Relaxed surfaces of La2Zn7Al (P-4m2)

Miller indices refer to the conventional cell with roughly a = 4.3 Å, c = 10.8 Å. A slab's termination, or an adsorbate's site, needn't be the most stable one. Unless it was free, the lattice is the bulk crystal's, which may come from another functional.

A (112) slab with N added as an adsorbate (3 Al, 6 La, 1 N and 21 Zn atoms), relaxed in RPBE with the first 18 atoms held:
31
Lattice="6.2073 0 0 0 12.3889 0 0 0 22.2957" pbc="T T F"
Zn 4.685 6.48 6.742
Zn 4.67 0.309 6.79
La 1.566 1.569 7.227
Al 0.236 4.616 7.16
Zn 0.163 10.779 7.177
Zn 2.948 10.796 7.194
Zn 2.91 4.656 7.274
La 1.548 7.733 7.299
Zn 4.695 2.739 7.719
Zn 4.648 8.856 7.706
Zn 1.538 11.218 9.33
Zn 1.492 5.073 9.44
La 4.626 0.013 9.926
Al 3.144 3.084 9.898
Zn 6.125 3.084 9.898
La 4.626 6.156 9.87
Zn 3.199 9.279 9.898
Zn 6.083 9.279 9.898
Zn 1.592 1.12 10.326
Zn 1.603 7.346 10.546
Zn 4.456 3.546 12.12
N 5.61 12.327 12.146
Zn 4.223 9.291 12.249
Al 6.185 1.683 12.45
Zn 6.164 7.627 12.548
La 1.069 10.822 12.523
La 1.357 4.542 12.599
Zn 2.675 1.575 12.709
Zn 4.333 5.923 13.075
Zn 2.451 7.586 13.096
Zn 3.95 11.759 13.156

A (112) slab with N added as an adsorbate (3 Al, 6 La, 1 N and 21 Zn atoms), relaxed in RPBE with the first 18 atoms held:
31
Lattice="6.2073 0 0 0 12.3889 0 0 0 22.2957" pbc="T T F"
Zn 4.685 6.48 6.742
Zn 4.67 0.309 6.79
La 1.566 1.569 7.227
Al 0.236 4.616 7.16
Zn 0.163 10.779 7.177
Zn 2.948 10.796 7.194
Zn 2.91 4.656 7.274
La 1.548 7.733 7.299
Zn 4.695 2.739 7.719
Zn 4.648 8.856 7.706
Zn 1.538 11.218 9.33
Zn 1.492 5.073 9.44
La 4.626 0.013 9.926
Al 3.144 3.084 9.898
Zn 6.125 3.084 9.898
La 4.626 6.156 9.87
Zn 3.199 9.279 9.898
Zn 6.083 9.279 9.898
Zn 1.521 1.071 10.372
Zn 1.53 7.349 10.499
Zn 4.659 3.618 11.943
Zn 4.639 9.565 12.08
Zn 3.069 1.511 12.521
Al 0.031 1.564 12.535
La 1.529 10.758 12.458
Zn 2.884 7.741 12.71
Zn 0.206 7.753 12.718
La 1.556 4.453 12.828
Zn 4.645 11.904 13.028
Zn 4.666 5.94 13.107
N 1.483 2.335 13.386

A (112) slab (3 Al, 6 La and 21 Zn atoms), relaxed in RPBE with the first 18 atoms held:
30
Lattice="6.2073 0 0 0 12.3889 0 0 0 22.2957" pbc="T T F"
Zn 4.685 6.48 6.742
Zn 4.67 0.309 6.79
La 1.566 1.569 7.227
Al 0.236 4.616 7.16
Zn 0.163 10.779 7.177
Zn 2.948 10.796 7.194
Zn 2.91 4.656 7.274
La 1.548 7.733 7.299
Zn 4.695 2.739 7.719
Zn 4.648 8.856 7.706
Zn 1.538 11.218 9.33
Zn 1.492 5.073 9.44
La 4.626 0.013 9.926
Al 3.144 3.084 9.898
Zn 6.125 3.084 9.898
La 4.626 6.156 9.87
Zn 3.199 9.279 9.898
Zn 6.083 9.279 9.898
Zn 1.49 1.1 10.353
Zn 1.544 7.344 10.473
Zn 4.681 3.446 12.069
Zn 4.633 9.671 12.098
Zn 2.898 1.512 12.528
La 1.53 10.803 12.505
Al 0.213 1.548 12.621
La 1.543 4.591 12.58
Zn 0.152 7.747 12.623
Zn 2.914 7.743 12.642
Zn 4.645 5.862 13.041
Zn 4.658 12.052 13.05
